Relaxed structures from a DFT study of a Ge vacancy near the interface of SiO2 on relaxed Si0.75Ge0.25(001)

They can include metastable forms and reference structures, such as a clean host or a free molecule. Learned potentials proposed many of the starting structures, and made any amorphous part.

A periodic cell (Ge23H4O72Si112, net moment 2 μB), relaxed in r2SCAN:
211
Lattice="10.9898 0 0 0 10.9898 0 0.0872 0.6446 30.3031" pbc="T T T"
H 2.748 8.336 0.037
O 10.653 5.241 0.129
O 10.936 0.361 0.315
O 5.314 9.114 0.429
O 3.529 10.939 0.398
Ge 6.621 1.2 0.544
Ge 1.743 7.31 0.544
Si 4.713 4.7 0.711
Si 6.596 6.259 0.734
Si 0.976 1.527 0.838
Si 9.883 10.184 0.794
Si 9.526 4.36 0.897
Si 5.791 8.227 1.731
Si 2.758 0.393 1.813
Si 5.611 2.897 1.947
Si 2.896 5.696 1.893
Si 0.134 8.489 1.935
Si 8.221 0.205 2.055
Si 10.846 2.964 2.196
Si 8.239 5.66 2.274
Si 4.228 7.103 3.241
Si 4.169 1.598 3.285
Si 1.472 4.33 3.273
Si 9.728 7.143 3.346
Si 6.964 9.663 3.28
Si 1.557 9.82 3.251
Si 9.542 1.55 3.487
Si 6.946 4.158 3.472
Ge 5.527 0.099 4.628
Ge 0.084 0.139 4.676
Si 2.82 2.964 4.671
Ge 0.108 5.691 4.703
Ge 5.522 5.651 4.69
Si 2.884 8.452 4.665
Si 8.363 8.452 4.73
Si 8.293 2.91 4.891
Ge 6.892 1.492 6.143
Ge 1.455 1.578 6.08
Si 4.149 4.296 6.109
Si 9.705 4.316 6.127
Ge 6.969 7.048 6.081
Ge 1.521 7.092 6.122
Si 4.18 9.767 6.112
Si 9.705 9.787 6.124
Si 2.832 0.169 7.469
Si 5.514 2.935 7.483
Si 0.072 2.951 7.478
Si 8.323 5.67 7.482
Si 0.07 8.425 7.497
Si 5.575 8.409 7.491
Si 8.333 11.147 7.491
Si 2.89 5.67 7.555
Si 4.148 1.58 8.839
Si 9.667 1.584 8.811
Si 1.446 4.302 8.83
Si 6.924 4.305 8.778
Si 9.643 7.074 8.835
Si 1.478 9.771 8.826
Si 6.947 9.792 8.817
Si 4.314 7.011 8.939
Si 2.822 2.978 10.198
Si 8.286 2.964 10.182
Ge 11.002 5.649 10.189
Si 2.865 8.392 10.23
Si 8.227 8.401 10.188
Ge 0.051 11.155 10.213
Ge 5.538 11.169 10.194
Ge 6.671 6.971 11.379
Si 9.592 9.77 11.538
Ge 1.438 1.626 11.613
Ge 6.932 1.607 11.609
Si 9.61 4.292 11.595
Si 4.14 4.362 11.562
Ge 1.418 7.035 11.594
Si 4.155 9.811 11.599
Si 8.159 5.676 12.835
Si 5.529 3.049 12.929
Si 5.475 8.399 12.936
Si 10.937 8.405 12.878
Si 2.828 11.2 12.95
Si 11.004 2.986 12.996
Si 2.764 5.614 12.985
Si 8.308 11.158 12.951
Si 1.346 9.79 14.129
Si 9.568 6.989 14.217
Si 6.94 9.733 14.248
Si 4.225 1.629 14.277
Si 9.633 1.601 14.313
Si 6.849 4.425 14.339
Si 4.053 7.059 14.302
Si 1.404 4.283 14.424
Si 8.257 3.028 15.607
Si 2.613 8.426 15.552
Si 8.301 8.383 15.622
Ge 0.05 11.151 15.622
Ge 5.649 11.176 15.62
Si 2.795 2.845 15.739
Ge 10.981 5.74 15.763
Ge 5.438 5.823 15.783
Ge 3.722 10.157 16.684
Si 1.985 0.832 16.83
Si 10.082 9.349 16.823
Si 0.834 7.705 16.94
Si 7.085 1.579 16.98
Si 4.177 4.245 17.075
Si 6.862 7.26 17.129
Ge 9.714 4.148 17.156
H 10.735 3.093 17.601
O 8.329 0.973 17.902
O 7.504 6.134 18.108
H 3.929 9.762 18.136
O 3.255 5.071 18.201
O 6.292 8.408 18.174
Si 5.442 2.624 18.253
O 9.687 9.763 18.378
O 1.815 0.682 18.495
O 1.07 7.588 18.591
O 4.314 1.501 18.669
Si 8.704 5.42 18.916
Si 8.809 10.941 19.057
O 0.84 5.108 19.313
Si 2.875 1.505 19.409
O 2.21 2.957 19.401
Si 2.334 4.533 19.424
O 9.726 6.58 19.441
Si 6.435 9.069 19.647
O 6.065 3.128 19.664
Si 0.338 6.609 19.652
O 7.449 10.32 19.68
O 9.7 0.703 20.199
O 8.049 4.728 20.236
O 4.982 9.588 20.177
Si 6.599 4.2 20.728
O 5.511 5.391 20.828
O 6.974 7.993 20.751
O 3.127 1.049 20.927
O 2.936 4.922 20.864
O 3.776 7.378 20.881
O 0.738 6.935 21.18
Si 4.093 5.885 21.408
Si 4.177 8.857 21.389
Si 10.25 11.298 21.676
O 9.944 9.722 21.842
O 0.845 0.485 21.949
O 2.855 9.649 21.853
O 6.757 3.444 22.137
Si 2.428 11.197 22.11
Si 6.729 8.027 22.359
O 5.255 8.679 22.611
Si 0.435 6.651 22.739
O 9.438 1.126 22.805
O 6.857 6.529 22.929
O 4.047 5.845 23.018
O 10.932 5.156 23.122
O 10.121 7.498 23.136
O 7.826 8.915 23.129
Si 9.435 8.934 23.148
O 2.979 0.607 23.574
O 1.756 6.99 23.622
O 4.995 2.23 23.74
Si 6.349 3.088 23.655
Si 9.064 1.835 24.208
Si 3.102 6.326 24.244
O 7.497 2.158 24.275
O 9.916 3.177 24.342
Si 10.043 4.765 24.426
Si 7.046 5.869 24.396
O 6.207 4.483 24.474
O 8.603 5.491 24.543
O 9.893 9.588 24.517
Si 3.933 1.392 24.621
O 2.78 5.038 25.148
O 3.894 7.403 25.153
O 3.024 2.449 25.431
O 9.377 0.928 25.501
O 6.496 6.942 25.49
O 4.656 11.427 25.727
O 10.838 5.158 25.773
Si 10.071 10.503 25.796
O 0.673 10.672 26.012
Si 3.163 3.866 26.177
Si 5.135 7.518 26.197
O 5.237 9.059 26.685
O 4.618 4.058 26.856
Si 4.501 10.464 27.037
O 9.415 9.814 27.11
O 2.918 10.244 27.293
O 2.176 3.887 27.431
Si 10.588 5.117 27.359
Si 1.444 10.854 27.42
O 4.88 6.597 27.504
O 9.094 5.642 27.713
O 1.383 1.419 27.797
O 10.73 3.6 27.963
Si 5.154 5.072 27.993
O 0.681 6.14 28.021
O 6.722 4.706 28.122
Si 1.197 2.938 28.268
O 5.071 11.087 28.442
O 0.633 10.002 28.532
Si 10.065 9.52 28.56
Si 7.966 5.426 28.846
O 10.102 7.973 28.974
O 4.454 4.912 29.447
Si 0.329 6.963 29.377
O 7.4 6.808 29.522
H 7.423 2.383 29.619
O 9.254 10.317 29.706
O 1.571 3.011 29.832
O 8.579 4.475 30.026
Si 5.085 11.214 30.083

A periodic cell (Ge23H4O72Si112), relaxed in r2SCAN:
211
Lattice="10.9898 0 0 0 10.9898 0 0.0872 0.6446 30.3031" pbc="T T T"
O 10.644 5.25 0.147
H 2.737 8.345 0.07
O 10.924 0.368 0.342
O 5.301 9.123 0.448
O 3.523 10.954 0.41
Ge 6.613 1.204 0.563
Ge 1.731 7.316 0.571
Si 4.7 4.712 0.73
Si 6.589 6.271 0.758
Si 9.872 10.19 0.818
Si 0.967 1.537 0.851
Si 9.517 4.369 0.913
Si 2.75 0.404 1.827
Si 5.777 8.237 1.752
Si 2.877 5.702 1.925
Si 5.602 2.907 1.961
Si 0.122 8.494 1.962
Si 8.207 0.209 2.079
Si 10.837 2.974 2.213
Si 8.237 5.669 2.296
Si 4.156 1.615 3.303
Si 1.441 4.341 3.32
Si 4.22 7.104 3.262
Si 6.95 9.668 3.308
Si 1.552 9.826 3.267
Si 9.726 7.146 3.385
Si 9.532 1.56 3.504
Si 6.935 4.171 3.487
Ge 5.51 0.114 4.647
Ge 0.073 0.146 4.686
Si 2.809 2.981 4.701
Ge 5.513 5.654 4.716
Si 2.876 8.45 4.679
Ge 0.084 5.7 4.785
Si 8.346 8.446 4.76
Si 8.28 2.927 4.907
Ge 1.435 1.59 6.09
Si 4.144 4.309 6.148
Ge 6.948 7.046 6.123
Si 4.167 9.771 6.118
Si 9.704 9.784 6.131
Ge 6.89 1.505 6.154
Si 9.638 4.325 6.208
Ge 1.556 7.088 6.18
Si 8.346 0.179 7.484
Si 5.479 2.908 7.507
Si 0.071 2.973 7.5
Si 0.058 8.412 7.507
Si 5.575 8.451 7.504
Si 2.798 11.142 7.459
Si 2.966 5.704 7.646
Si 8.207 5.652 7.606
Si 4.115 1.533 8.831
Si 9.681 1.582 8.816
Si 1.471 4.309 8.845
Si 9.628 7.066 8.848
Si 1.459 9.764 8.829
Si 6.968 9.826 8.806
Si 6.788 4.229 8.948
Si 4.439 7.077 9.069
Si 2.814 2.932 10.194
Si 8.288 2.915 10.211
Ge 11.005 5.644 10.186
Si 2.859 8.426 10.236
Si 8.258 8.454 10.176
Ge 0.055 11.156 10.218
Ge 5.54 11.165 10.194
Ge 6.605 7.058 11.224
Si 4.302 4.289 11.363
Si 9.626 9.77 11.544
Ge 1.431 1.616 11.619
Ge 6.95 1.556 11.638
Si 9.599 4.295 11.582
Ge 1.45 7.015 11.578
Si 4.147 9.831 11.608
Si 8.09 5.691 12.741
Si 5.523 3.006 12.907
Si 2.886 5.574 12.853
Si 5.486 8.416 12.913
Si 10.957 8.377 12.864
Si 11.005 2.992 12.984
Si 8.338 11.131 12.968
Si 2.821 11.202 12.963
Si 1.349 9.768 14.124
Si 4.076 7.036 14.248
Si 9.541 6.971 14.156
Si 6.956 9.718 14.25
Si 4.236 1.607 14.282
Si 9.649 1.599 14.309
Si 1.47 4.28 14.344
Si 6.839 4.417 14.288
Si 2.631 8.394 15.522
Si 8.261 3.033 15.572
Si 8.315 8.357 15.608
Ge 0.06 11.141 15.613
Ge 5.668 11.162 15.623
Si 2.803 2.836 15.721
Ge 11.003 5.73 15.682
Ge 5.446 5.809 15.751
Ge 3.735 10.127 16.664
Si 2 0.812 16.816
Si 10.094 9.335 16.806
Si 0.843 7.685 16.907
Si 7.104 1.584 16.968
Ge 9.737 4.146 17.105
Si 4.183 4.237 17.051
Si 6.869 7.24 17.11
H 10.745 3.079 17.552
O 8.35 0.98 17.889
O 7.504 6.107 18.087
H 3.928 9.73 18.118
Si 5.449 2.617 18.235
O 3.266 5.069 18.18
O 6.305 8.387 18.159
O 9.697 9.754 18.36
O 1.834 0.668 18.483
O 4.333 1.475 18.634
O 1.071 7.551 18.558
Si 8.712 5.394 18.884
Si 8.821 10.935 19.04
O 0.851 5.079 19.299
Si 2.902 1.49 19.389
O 2.247 2.946 19.377
Si 2.354 4.522 19.405
O 9.731 6.553 19.418
Si 0.343 6.579 19.631
Si 6.447 9.057 19.629
O 6.032 3.128 19.661
O 7.456 10.313 19.651
O 9.707 0.689 20.191
O 8.054 4.693 20.199
O 4.993 9.577 20.159
Si 6.599 4.197 20.712
O 6.99 7.991 20.74
O 2.955 4.915 20.844
O 5.529 5.405 20.821
O 3.159 1.046 20.911
O 3.777 7.377 20.876
O 0.736 6.907 21.16
Si 4.103 5.884 21.397
Si 4.187 8.856 21.376
Si 10.27 11.307 21.67
O 2.871 9.653 21.845
O 0.868 0.501 21.919
O 9.972 9.735 21.865
O 6.755 3.448 22.125
Si 2.449 11.205 22.095
Si 6.741 8.028 22.347
O 5.267 8.679 22.597
Si 0.436 6.638 22.724
O 9.473 1.154 22.797
O 6.868 6.534 22.927
O 4.05 5.837 23.008
O 10.93 5.148 23.129
O 10.123 7.491 23.113
O 7.835 8.922 23.113
Si 9.444 8.931 23.151
O 2.988 0.616 23.565
Si 6.355 3.093 23.645
O 1.759 6.982 23.603
O 5.005 2.231 23.743
Si 9.077 1.841 24.205
Si 3.104 6.322 24.232
O 7.511 2.166 24.255
O 9.928 3.179 24.385
Si 10.046 4.771 24.44
Si 7.047 5.873 24.394
O 6.209 4.486 24.468
O 8.603 5.493 24.547
O 9.885 9.549 24.544
Si 3.937 1.397 24.62
O 2.783 5.04 25.146
O 3.894 7.404 25.14
O 3.029 2.454 25.431
O 9.368 0.909 25.485
O 6.492 6.944 25.488
O 4.652 11.431 25.732
O 10.834 5.185 25.785
Si 10.061 10.491 25.803
O 0.663 10.666 26.019
Si 3.16 3.871 26.181
Si 5.128 7.521 26.191
O 5.225 9.063 26.683
O 4.61 4.065 26.871
Si 4.493 10.469 27.042
O 9.405 9.824 27.129
O 2.91 10.256 27.299
O 2.165 3.89 27.429
Si 10.579 5.133 27.371
Si 1.433 10.86 27.426
O 4.87 6.605 27.502
O 9.085 5.656 27.73
O 1.364 1.427 27.793
O 10.719 3.614 27.966
Si 5.144 5.085 28.005
O 0.674 6.15 28.04
O 6.713 4.72 28.138
Si 1.184 2.946 28.269
O 0.626 10.014 28.545
O 5.064 11.085 28.452
Si 10.059 9.532 28.578
Si 7.957 5.439 28.862
O 10.095 7.984 28.992
Si 0.322 6.973 29.396
O 4.444 4.937 29.461
O 7.388 6.818 29.543
H 7.426 2.387 29.644
O 9.248 10.326 29.726
O 1.555 3.014 29.835
O 8.57 4.487 30.042
Si 5.076 11.22 30.093

A periodic cell (Ge23H4O72Si112, charge -1, net moment 3 μB), relaxed in r2SCAN:
211
Lattice="10.9898 0 0 0 10.9898 0 0.0872 0.6446 30.3031" pbc="T T T"
H 2.725 8.347 0.044
O 10.635 5.245 0.131
O 10.919 0.376 0.311
O 5.291 9.126 0.436
O 3.511 10.959 0.393
Ge 6.607 1.213 0.558
Ge 1.727 7.321 0.566
Si 4.698 4.714 0.719
Si 6.576 6.274 0.74
Si 0.959 1.54 0.846
Si 9.868 10.199 0.802
Si 9.508 4.369 0.909
Si 5.772 8.24 1.743
Si 2.741 0.408 1.817
Si 2.882 5.705 1.908
Si 0.111 8.504 1.946
Si 5.595 2.914 1.955
Si 8.206 0.213 2.067
Si 10.831 2.974 2.206
Si 8.214 5.669 2.276
Si 4.151 1.617 3.288
Si 1.453 4.343 3.289
Si 4.216 7.112 3.256
Si 9.695 7.153 3.349
Si 6.941 9.677 3.294
Si 1.543 9.833 3.256
Si 9.528 1.559 3.502
Si 6.931 4.166 3.487
Ge 5.509 0.128 4.635
Ge 0.069 0.148 4.687
Si 2.811 2.982 4.686
Ge 0.068 5.704 4.703
Ge 5.51 5.659 4.708
Si 2.864 8.466 4.668
Si 8.335 8.456 4.745
Si 8.279 2.917 4.908
Ge 1.443 1.592 6.088
Si 4.138 4.313 6.134
Si 9.681 4.329 6.15
Ge 1.485 7.099 6.108
Ge 6.947 7.054 6.111
Si 4.168 9.788 6.107
Si 9.682 9.793 6.132
Ge 6.87 1.514 6.172
Si 2.819 0.184 7.471
Si 0.061 2.958 7.489
Si 5.519 2.974 7.525
Si 2.848 5.707 7.529
Si 8.296 5.665 7.517
Si 0.052 8.437 7.498
Si 5.526 8.425 7.486
Si 8.313 11.146 7.505
Si 4.148 1.588 8.842
Si 9.667 1.575 8.822
Si 1.452 4.309 8.828
Si 9.636 7.075 8.841
Si 1.455 9.791 8.83
Si 6.932 9.768 8.823
Si 6.911 4.335 8.886
Si 4.256 7.028 8.913
Si 8.309 2.948 10.182
Si 2.855 3.01 10.204
Ge 11.003 5.646 10.191
Si 2.838 8.417 10.188
Si 8.193 8.355 10.206
Ge 0.043 11.156 10.214
Ge 5.54 11.165 10.193
Ge 6.641 6.814 11.34
Si 4.242 4.412 11.521
Si 9.585 9.742 11.526
Ge 1.468 1.625 11.6
Ge 6.95 1.594 11.61
Si 9.632 4.275 11.605
Ge 1.436 7.035 11.58
Si 4.166 9.781 11.583
Si 8.194 5.671 12.845
Si 5.545 3.044 12.921
Si 5.503 8.345 12.891
Si 10.949 8.393 12.87
Si 8.32 11.136 12.948
Si 2.852 11.184 12.935
Si 0.043 2.969 12.994
Si 2.804 5.607 12.953
Si 1.36 9.782 14.115
Si 9.599 6.97 14.223
Si 6.947 9.696 14.225
Si 4.25 1.616 14.263
Si 9.652 1.583 14.304
Si 6.879 4.408 14.334
Si 4.071 7.054 14.287
Si 1.441 4.276 14.403
Si 2.628 8.417 15.541
Si 8.277 3.009 15.601
Si 8.32 8.367 15.616
Ge 0.068 11.139 15.618
Ge 5.67 11.152 15.601
Si 2.819 2.832 15.726
Ge 11.02 5.726 15.758
Ge 5.457 5.812 15.767
Ge 3.738 10.146 16.671
Si 2.004 0.821 16.82
Si 10.1 9.334 16.818
Si 0.856 7.693 16.935
Si 7.101 1.559 16.966
Ge 9.735 4.135 17.143
Si 4.197 4.235 17.058
Si 6.878 7.246 17.119
H 10.747 3.082 17.616
O 8.338 0.959 17.906
O 7.515 6.124 18.112
H 3.942 9.753 18.124
Si 5.462 2.616 18.233
O 3.278 5.056 18.199
O 6.308 8.393 18.174
O 9.709 9.751 18.38
O 1.836 0.673 18.493
O 1.091 7.581 18.593
O 4.338 1.494 18.671
Si 8.721 5.405 18.904
Si 8.826 10.926 19.051
O 0.859 5.096 19.31
Si 2.898 1.495 19.401
O 2.228 2.946 19.409
Si 2.354 4.521 19.416
O 9.742 6.566 19.437
O 6.08 3.131 19.648
Si 0.354 6.597 19.642
Si 6.452 9.056 19.641
O 7.472 10.302 19.687
O 9.713 0.694 20.198
O 8.066 4.723 20.236
O 5.001 9.581 20.177
Si 6.612 4.198 20.714
O 5.526 5.392 20.828
O 6.984 7.982 20.754
O 3.149 1.042 20.924
O 2.95 4.915 20.86
O 3.786 7.375 20.882
O 0.745 6.917 21.177
Si 4.104 5.88 21.402
Si 4.191 8.854 21.384
Si 10.266 11.299 21.673
O 0.862 0.483 21.941
O 2.871 9.645 21.854
O 9.959 9.726 21.858
O 6.755 3.441 22.128
Si 2.445 11.195 22.103
Si 6.738 8.023 22.358
O 5.265 8.675 22.612
Si 0.436 6.639 22.732
O 9.465 1.142 22.802
O 6.863 6.527 22.935
O 4.052 5.84 23.015
O 10.93 5.147 23.13
O 10.122 7.489 23.125
O 7.833 8.913 23.129
Si 9.442 8.927 23.151
O 2.986 0.606 23.573
Si 6.353 3.088 23.646
O 1.755 6.982 23.618
O 5 2.228 23.743
Si 9.072 1.836 24.206
Si 3.104 6.322 24.238
O 7.505 2.158 24.259
O 9.92 3.177 24.374
Si 10.044 4.768 24.439
Si 7.044 5.867 24.401
O 6.21 4.479 24.472
O 9.897 9.564 24.53
Si 3.936 1.392 24.623
O 8.602 5.49 24.551
O 2.783 5.037 25.146
O 3.892 7.405 25.145
O 3.025 2.45 25.429
O 9.367 0.912 25.49
O 6.49 6.94 25.493
O 4.655 11.428 25.731
O 10.836 5.178 25.781
Si 10.067 10.494 25.8
O 0.668 10.676 26.014
Si 3.16 3.866 26.18
Si 5.126 7.519 26.197
O 5.226 9.06 26.686
O 4.612 4.058 26.861
Si 4.495 10.469 27.046
O 9.409 9.815 27.116
O 2.91 10.254 27.293
O 2.165 3.89 27.426
Si 10.578 5.132 27.37
Si 1.435 10.862 27.425
O 4.864 6.597 27.5
O 9.082 5.653 27.716
O 1.371 1.429 27.791
O 10.72 3.61 27.957
Si 5.145 5.076 28.001
O 0.672 6.15 28.032
O 6.715 4.718 28.12
Si 1.185 2.947 28.271
O 5.064 11.092 28.447
O 0.625 10.011 28.534
Si 10.056 9.529 28.571
Si 7.955 5.439 28.853
O 10.092 7.981 28.978
O 4.442 4.92 29.45
Si 0.321 6.973 29.393
O 7.382 6.82 29.521
H 7.405 2.387 29.625
O 9.243 10.332 29.706
O 1.555 3.022 29.832
O 8.567 4.485 30.027
Si 5.071 11.228 30.095

A periodic cell (Ge23H4O72Si112, charge -4), relaxed in r2SCAN:
211
Lattice="10.9898 0 0 0 10.9898 0 0.0872 0.6446 30.3031" pbc="T T T"
H 2.694 8.327 0.032
O 10.596 5.223 0.097
O 10.912 0.373 0.303
O 5.293 9.117 0.425
O 3.496 10.955 0.396
Ge 6.6 1.218 0.589
Ge 1.712 7.311 0.609
Si 4.692 4.711 0.746
Si 6.561 6.273 0.753
Si 9.86 10.205 0.835
Si 0.948 1.532 0.875
Si 9.491 4.354 0.931
Si 2.735 0.407 1.843
Si 5.767 8.239 1.76
Si 2.874 5.691 1.942
Si 5.581 2.917 1.988
Si 0.087 8.5 1.978
Si 8.195 0.205 2.102
Si 10.822 2.97 2.229
Si 8.194 5.658 2.286
Si 4.143 1.61 3.321
Si 1.438 4.341 3.334
Si 4.221 7.109 3.269
Si 6.916 9.665 3.319
Si 1.532 9.835 3.272
Si 9.668 7.139 3.377
Si 9.507 1.568 3.537
Si 6.918 4.165 3.532
Ge 0.059 0.15 4.711
Ge 5.544 0.167 4.681
Si 2.833 3.002 4.732
Ge 10.996 5.672 4.747
Si 2.856 8.468 4.677
Ge 5.495 5.663 4.76
Si 8.296 8.427 4.779
Si 8.26 2.911 4.963
Ge 1.445 1.6 6.101
Ge 1.438 7.105 6.088
Si 4.165 9.808 6.101
Si 9.659 9.786 6.14
Si 4.2 4.268 6.226
Ge 6.991 6.971 6.201
Ge 6.791 1.617 6.299
Si 9.578 4.369 6.256
Si 5.525 8.422 7.449
Si 2.851 0.221 7.484
Si 8.307 0.19 7.489
Si 0.021 2.95 7.476
Si 2.799 5.695 7.466
Si 10.999 8.411 7.508
Si 5.798 3.317 7.822
Si 8.001 5.373 7.78
Si 4.244 1.695 8.74
Si 9.543 6.969 8.738
Si 1.426 4.301 8.803
Si 4.196 7.026 8.846
Si 1.448 9.798 8.794
Si 6.924 9.783 8.798
Si 9.624 1.616 8.859
Si 5.657 5.449 9.838
Si 8.147 3.133 9.916
Si 2.837 2.966 10.146
Si 8.263 8.391 10.135
Ge 5.545 0.228 10.15
Ge 10.959 5.636 10.152
Si 2.823 8.432 10.158
Ge 0.038 11.17 10.168
Si 4.223 4.383 11.433
Ge 6.813 6.941 11.412
Ge 7.029 1.661 11.495
Si 9.58 4.19 11.493
Ge 1.425 7.016 11.531
Si 4.187 9.797 11.533
Si 9.61 9.761 11.504
Ge 1.464 1.614 11.569
Si 5.554 3.024 12.845
Si 8.263 5.635 12.827
Si 10.964 8.388 12.841
Si 11.023 2.981 12.942
Si 2.81 5.593 12.905
Si 5.519 8.381 12.887
Si 2.863 11.181 12.904
Si 8.313 11.157 12.901
Si 1.374 9.777 14.091
Si 4.27 1.624 14.223
Si 4.077 7.046 14.243
Si 9.626 6.965 14.207
Si 6.97 9.719 14.214
Si 9.661 1.584 14.26
Si 6.873 4.397 14.278
Si 1.45 4.267 14.361
Si 2.645 8.41 15.518
Si 8.275 3.004 15.561
Si 8.335 8.362 15.601
Ge 0.075 11.144 15.592
Ge 5.683 11.169 15.585
Si 2.829 2.83 15.697
Ge 0.06 5.728 15.736
Ge 5.47 5.811 15.731
Ge 3.751 10.147 16.647
Si 2.014 0.82 16.795
Si 10.119 9.335 16.795
Si 7.109 1.572 16.948
Si 0.873 7.692 16.917
Si 4.207 4.234 17.024
Ge 9.73 4.145 17.098
Si 6.891 7.238 17.093
H 10.727 3.099 17.622
O 8.33 0.977 17.93
O 7.498 6.137 18.143
H 3.938 9.755 18.107
Si 5.473 2.63 18.204
O 3.294 5.038 18.205
O 6.317 8.393 18.164
O 9.729 9.758 18.372
O 1.849 0.672 18.487
O 1.099 7.576 18.595
O 4.356 1.504 18.669
Si 8.724 5.394 18.876
Si 8.839 10.924 19.036
O 0.871 5.084 19.327
Si 2.915 1.491 19.381
Si 2.367 4.511 19.411
O 9.745 6.549 19.445
O 2.236 2.936 19.451
Si 0.357 6.588 19.627
Si 6.469 9.048 19.622
O 6.058 3.138 19.651
O 7.501 10.283 19.702
O 9.724 0.684 20.204
O 8.076 4.711 20.227
O 5.024 9.582 20.183
Si 6.62 4.199 20.697
O 6.987 7.969 20.746
O 5.542 5.401 20.843
O 3.176 1.027 20.911
O 2.96 4.918 20.863
O 3.795 7.377 20.887
O 0.741 6.913 21.174
Si 4.114 5.879 21.399
Si 4.209 8.855 21.379
Si 10.288 11.301 21.67
O 0.884 0.49 21.94
O 2.89 9.643 21.863
O 9.994 9.728 21.881
O 6.763 3.443 22.12
Si 2.469 11.198 22.093
Si 6.749 8.018 22.345
O 5.279 8.672 22.613
Si 0.442 6.636 22.726
O 9.494 1.148 22.805
O 6.88 6.53 22.939
O 4.059 5.84 23.016
O 10.932 5.148 23.138
O 10.135 7.491 23.14
O 7.845 8.916 23.109
Si 9.452 8.928 23.161
O 3.005 0.612 23.567
Si 6.365 3.091 23.634
O 1.762 6.978 23.613
O 5.016 2.226 23.743
Si 9.087 1.839 24.206
O 7.519 2.157 24.243
Si 3.11 6.319 24.238
O 9.927 3.184 24.382
Si 7.05 5.871 24.405
O 6.222 4.479 24.466
Si 10.053 4.776 24.456
Si 3.949 1.395 24.628
O 8.608 5.495 24.557
O 9.869 9.557 24.553
O 2.783 5.035 25.145
O 3.895 7.405 25.143
O 3.036 2.46 25.419
O 9.371 0.915 25.489
O 6.488 6.946 25.489
O 4.665 11.433 25.736
O 10.841 5.187 25.792
Si 10.062 10.494 25.819
O 0.665 10.67 26.006
Si 3.163 3.87 26.191
Si 5.125 7.52 26.205
O 5.224 9.065 26.676
O 4.616 4.069 26.857
O 9.404 9.833 27.134
Si 4.497 10.475 27.063
O 2.906 10.252 27.262
O 2.167 3.883 27.428
Si 10.579 5.136 27.391
Si 1.435 10.864 27.422
O 4.86 6.595 27.495
O 9.077 5.641 27.713
O 1.377 1.435 27.758
O 10.724 3.602 27.943
Si 5.15 5.075 28.019
O 0.677 6.151 28.037
O 6.721 4.721 28.095
Si 1.185 2.942 28.285
O 0.626 10.018 28.526
O 5.052 11.096 28.454
Si 10.058 9.533 28.596
Si 7.953 5.432 28.869
O 10.1 7.977 28.95
Si 0.323 6.971 29.417
O 4.444 4.913 29.451
O 7.371 6.811 29.513
H 7.372 2.366 29.624
O 9.245 10.334 29.718
O 1.551 3.003 29.835
O 8.559 4.465 30.023
Si 5.068 11.231 30.129
